Relaxed structures: R-3m B6P(0001) on F-43m SiC(111)A

1 cell of B6P(0001) on 4 of SiC(111)A, with [2-1-10] along [10-1]; the film is strained by +3.0% and +3.0% in the plane and −1.0% along its normal. The learned potential PET-MAD placed the film on the substrate, for up to three pairs of terminations. DFT then relaxed up to 6 Å on each side of the interface, with the rest of the substrate held and the rest of the film rigid, and the same atoms of each slab alone.

The interface (60 B, 36 C, 10 P and 36 Si atoms), relaxed in r2SCAN+rVV10:
142
Lattice="6.1523 0 0 3.0762 5.3281 0 0 0 56" pbc="T T F"
C 0.022 0.015 7.607
C 3.051 0.016 7.612
C 1.537 2.641 7.614
Si 1.536 0.891 8.045
Si 4.613 0.68 8.127
Si 2.904 3.654 8.12
Si 6.324 3.655 8.123
C 1.538 0.887 10.026
C 4.614 0.91 10.023
C 3.096 3.541 10.022
C 6.133 3.54 10.023
Si 3.063 1.768 10.629
Si 6.165 1.768 10.629
Si 7.691 4.439 10.633
Si 4.614 4.454 10.629
C 3.076 1.776 12.518
C 6.152 1.776 12.518
C 4.614 4.44 12.518
C 7.69 4.44 12.518
Si 0 0 13.146
Si 3.076 0 13.146
Si 1.538 2.664 13.146
Si 4.614 2.664 13.146
C 0 0 15.03
C 3.076 0 15.03
C 1.538 2.664 15.03
C 4.614 2.664 15.03
Si 1.538 0.888 15.658
Si 4.614 0.888 15.658
Si 3.076 3.552 15.658
Si 6.152 3.552 15.658
C 1.538 0.888 17.541
C 4.614 0.888 17.541
C 3.076 3.552 17.541
C 6.152 3.552 17.541
Si 3.076 1.776 18.169
Si 6.152 1.776 18.169
Si 4.614 4.44 18.169
Si 7.69 4.44 18.169
C 3.076 1.776 20.053
C 6.152 1.776 20.053
C 4.614 4.44 20.053
C 7.69 4.44 20.053
Si 0 0 20.681
Si 3.076 0 20.681
Si 1.538 2.664 20.681
Si 4.614 2.664 20.681
C 0 0 22.565
C 3.076 0 22.565
C 1.538 2.664 22.565
C 4.614 2.664 22.565
Si 1.538 0.888 23.193
Si 4.614 0.888 23.193
Si 3.076 3.552 23.193
Si 6.152 3.552 23.193
C 6.147 3.555 25.05
C 1.546 0.896 25.081
C 4.623 0.882 25.104
C 3.073 3.539 25.081
Si 6.167 1.801 25.697
Si 4.616 4.438 25.683
Si 7.676 4.414 25.698
Si 3.087 1.768 25.751
C 4.601 4.445 27.517
C 6.174 1.842 27.588
C 7.645 4.385 27.59
C 3.111 1.753 27.685
Si 6.12 0.019 28.004
Si 1.58 2.637 28.268
Si 4.631 2.709 28.309
Si 6.12 5.285 28.311
C 5.759 0.221 29.731
B 4.741 3.331 30.257
B 5.633 4.872 30.257
B 3.811 4.895 30.494
P 1.685 2.572 30.747
B 6.21 3.509 31.269
B 1.708 0.685 31.387
B 3.329 3.495 31.388
B 4.798 2.661 31.944
B 6.242 5.154 31.944
B 3.41 5.129 32.16
P 4.817 0.762 32.46
B 5.8 3.744 33.015
B 1.784 0.075 33.095
B 3.894 3.738 33.096
B 1.78 1.421 34.201
B 2.72 3.078 34.203
B 6.958 3.07 34.166
P 4.822 0.76 34.741
B 3.181 1.725 35.237
B 6.501 1.698 35.233
B 7.886 4.167 35.236
B 1.77 0.893 35.916
B 6.481 3.333 35.919
B 3.162 3.363 35.918
P 4.83 4.305 36.402
B 2.714 1.98 36.96
B 6.95 1.972 36.96
B 7.903 3.635 36.963
B 3.869 1.306 38.092
B 5.787 1.31 38.092
B 7.912 4.975 38.091
P 4.832 4.306 38.652
B 4.81 2.391 39.135
B 3.181 5.277 39.136
B 6.501 5.25 39.132
B 3.405 1.557 39.818
B 6.238 1.587 39.817
B 7.923 4.445 39.815
P 1.754 2.529 40.301
B 3.874 0.196 40.859
B 5.79 0.204 40.859
B 4.827 1.859 40.862
B 4.835 3.199 41.99
B 3.869 4.859 41.991
B 5.787 4.862 41.991
P 1.756 2.53 42.551
B 1.734 0.615 43.034
B 3.425 3.474 43.031
B 6.257 3.501 43.035
B 4.847 2.669 43.714
B 3.405 5.109 43.717
B 6.238 5.139 43.716
P 4.83 0.752 44.155
B 1.747 0.091 44.754
B 3.867 3.741 44.752
B 5.799 3.752 44.752
B 1.752 1.427 45.884
B 2.708 3.075 45.88
B 6.952 3.082 45.88
P 4.83 0.754 46.405
B 3.216 1.683 46.916
B 6.443 1.688 46.914
B 7.907 4.218 46.91
B 1.755 0.795 47.58
B 3.256 3.396 47.577
B 6.406 3.398 47.575
P 4.829 4.303 48.237
B 2.565 2.064 48.466
B 7.1 2.065 48.462
B 7.908 3.465 48.459

The strained slab of R-3m B6P(0001) alone (60 B and 10 P atoms), relaxed in r2SCAN+rVV10:
70
Lattice="6.1523 0 0 3.0762 5.3281 0 0 0 32" pbc="T T F"
B 4.84 3.377 6.98
B 4.047 4.754 6.98
B 5.636 4.753 6.98
P 1.765 2.518 7.214
B 1.767 0.696 7.874
B 3.342 3.431 7.874
B 6.338 3.428 7.873
B 4.839 2.614 8.543
B 3.387 5.137 8.543
B 6.298 5.133 8.542
P 4.841 0.743 9.055
B 1.769 0.062 9.579
B 3.891 3.75 9.579
B 5.788 3.745 9.578
B 1.773 1.413 10.707
B 2.719 3.08 10.709
B 6.955 3.067 10.708
P 4.841 0.744 11.297
B 3.19 1.715 11.76
B 6.511 1.688 11.756
B 7.896 4.157 11.759
B 1.78 0.882 12.439
B 6.491 3.322 12.442
B 3.171 3.353 12.441
P 4.84 4.294 12.925
B 2.723 1.97 13.483
B 6.96 1.962 13.483
B 7.913 3.624 13.486
B 3.879 1.296 14.615
B 5.797 1.299 14.615
B 7.921 4.964 14.614
P 4.842 4.296 15.175
B 4.82 2.381 15.658
B 6.511 5.24 15.655
B 3.19 5.267 15.659
B 3.415 1.546 16.341
B 6.248 1.577 16.34
B 7.932 4.434 16.338
P 1.764 2.518 16.824
B 3.884 0.186 17.382
B 5.799 0.194 17.382
B 4.836 1.848 17.385
B 4.845 3.188 18.513
B 3.879 4.848 18.514
B 5.797 4.851 18.514
P 1.766 2.52 19.074
B 1.744 0.605 19.557
B 3.435 3.464 19.555
B 6.266 3.491 19.558
B 4.856 2.658 20.237
B 3.415 5.098 20.241
B 6.248 5.129 20.239
P 4.84 0.741 20.678
B 1.756 0.081 21.277
B 3.877 3.73 21.275
B 5.808 3.742 21.275
B 1.762 1.416 22.407
B 2.718 3.064 22.403
B 6.962 3.071 22.404
P 4.839 0.744 22.928
B 3.225 1.673 23.439
B 6.453 1.677 23.437
B 7.917 4.208 23.433
B 1.765 0.785 24.103
B 3.266 3.385 24.1
B 6.415 3.388 24.098
P 4.839 4.293 24.76
B 2.575 2.054 24.989
B 7.11 2.055 24.985
B 7.918 3.454 24.983

The interface (60 B, 36 C, 10 P and 36 Si atoms), relaxed in r2SCAN+rVV10:
142
Lattice="6.1523 0 0 3.0762 5.3281 0 0 0 56" pbc="T T F"
Si 6.153 1.778 7.269
C 6.152 0.112 8.18
C 4.71 2.61 8.184
C 7.595 2.611 8.181
C 3.075 0.001 8.324
Si 3.076 3.552 8.533
Si 1.622 0.84 8.882
Si 4.528 0.838 8.882
Si 6.153 3.652 8.883
C 3.078 3.552 10.583
C 1.529 0.894 10.757
C 4.625 0.893 10.758
C 6.153 3.541 10.758
Si 3.077 1.789 11.322
Si 4.603 4.433 11.322
Si 7.703 4.432 11.323
Si 6.153 1.775 11.356
C 3.076 1.776 13.217
C 6.152 1.776 13.217
C 4.614 4.44 13.217
C 7.69 4.44 13.217
Si 0 0 13.845
Si 3.076 0 13.845
Si 1.538 2.664 13.845
Si 4.614 2.664 13.845
C 0 0 15.729
C 3.076 0 15.729
C 1.538 2.664 15.729
C 4.614 2.664 15.729
Si 1.538 0.888 16.357
Si 4.614 0.888 16.357
Si 3.076 3.552 16.357
Si 6.152 3.552 16.357
C 1.538 0.888 18.241
C 4.614 0.888 18.241
C 3.076 3.552 18.241
C 6.152 3.552 18.241
Si 3.076 1.776 18.869
Si 6.152 1.776 18.869
Si 4.614 4.44 18.869
Si 7.69 4.44 18.869
C 3.076 1.776 20.752
C 6.152 1.776 20.752
C 4.614 4.44 20.752
C 7.69 4.44 20.752
Si 0 0 21.38
Si 3.076 0 21.38
Si 1.538 2.664 21.38
Si 4.614 2.664 21.38
C 0 0 23.264
C 3.076 0 23.264
C 1.538 2.664 23.264
C 4.614 2.664 23.264
Si 1.524 0.877 23.899
Si 4.61 0.882 23.903
Si 3.068 3.55 23.898
Si 6.177 3.568 23.872
C 6.236 3.603 25.715
C 1.476 0.841 25.802
C 4.599 0.902 25.805
C 3.073 3.524 25.792
Si 3.006 1.735 26.39
Si 6.116 1.85 26.365
Si 4.647 4.346 26.372
Si 7.785 4.491 26.527
C 5.909 2.41 28.127
C 5.012 3.84 28.145
C 2.813 1.608 28.233
C 7.815 4.517 28.657
Si 7.567 2.67 28.913
Si 6.041 5.154 28.901
Si 4.3 2.396 28.993
B 8.117 5.255 30.389
B 4.324 1.546 30.739
B 3.332 0.035 30.78
P 7.427 2.283 31.187
B 5.81 1.258 31.596
B 7.39 4.173 31.659
B 2.907 1.362 31.784
B 8.882 4.949 32.247
B 4.404 2.122 32.377
B 5.995 5.006 32.412
P 4.367 4.024 32.842
B 3.442 1.034 33.432
B 5.375 1.002 33.355
B 7.481 4.692 33.37
B 2.28 1.69 34.546
B 6.519 1.692 34.506
B 7.481 3.351 34.513
P 4.38 4.025 35.097
B 1.291 0.612 35.57
B 2.738 3.054 35.571
B 6.058 3.081 35.567
B 2.719 1.416 36.252
B 6.038 1.446 36.253
B 7.48 3.886 36.25
P 4.387 0.474 36.736
B 1.308 1.144 37.297
B 2.271 2.799 37.294
B 6.507 2.807 37.294
B 3.426 3.472 38.426
B 5.344 3.469 38.426
B 4.392 5.132 38.425
P 4.389 0.472 38.986
B 4.367 2.388 39.469
B 5.814 4.83 39.47
B 2.982 4.857 39.467
B 1.327 0.334 40.149
B 2.962 3.222 40.153
B 5.795 3.192 40.151
P 1.311 2.25 40.635
B 4.384 2.92 41.196
B 3.431 4.583 41.193
B 5.347 4.574 41.193
B 4.392 1.58 42.325
B 6.502 5.248 42.325
B 8.42 5.245 42.325
P 1.313 2.248 42.885
B 2.982 1.305 43.365
B 5.814 1.278 43.369
B 7.443 4.164 43.368
B 4.404 2.11 44.048
B 8.871 4.968 44.05
B 6.038 4.998 44.051
P 4.387 4.027 44.489
B 3.424 1.038 45.086
B 5.356 1.026 45.086
B 7.456 4.688 45.088
B 2.265 1.704 46.215
B 6.509 1.697 46.215
B 7.462 3.352 46.218
P 4.387 4.024 46.739
B 1.312 0.561 47.244
B 2.773 3.096 47.25
B 6 3.091 47.248
B 2.813 1.383 47.911
B 5.963 1.381 47.909
B 7.464 3.983 47.914
P 4.386 0.476 48.571
B 1.312 1.314 48.793
B 2.122 2.715 48.8
B 6.657 2.714 48.796
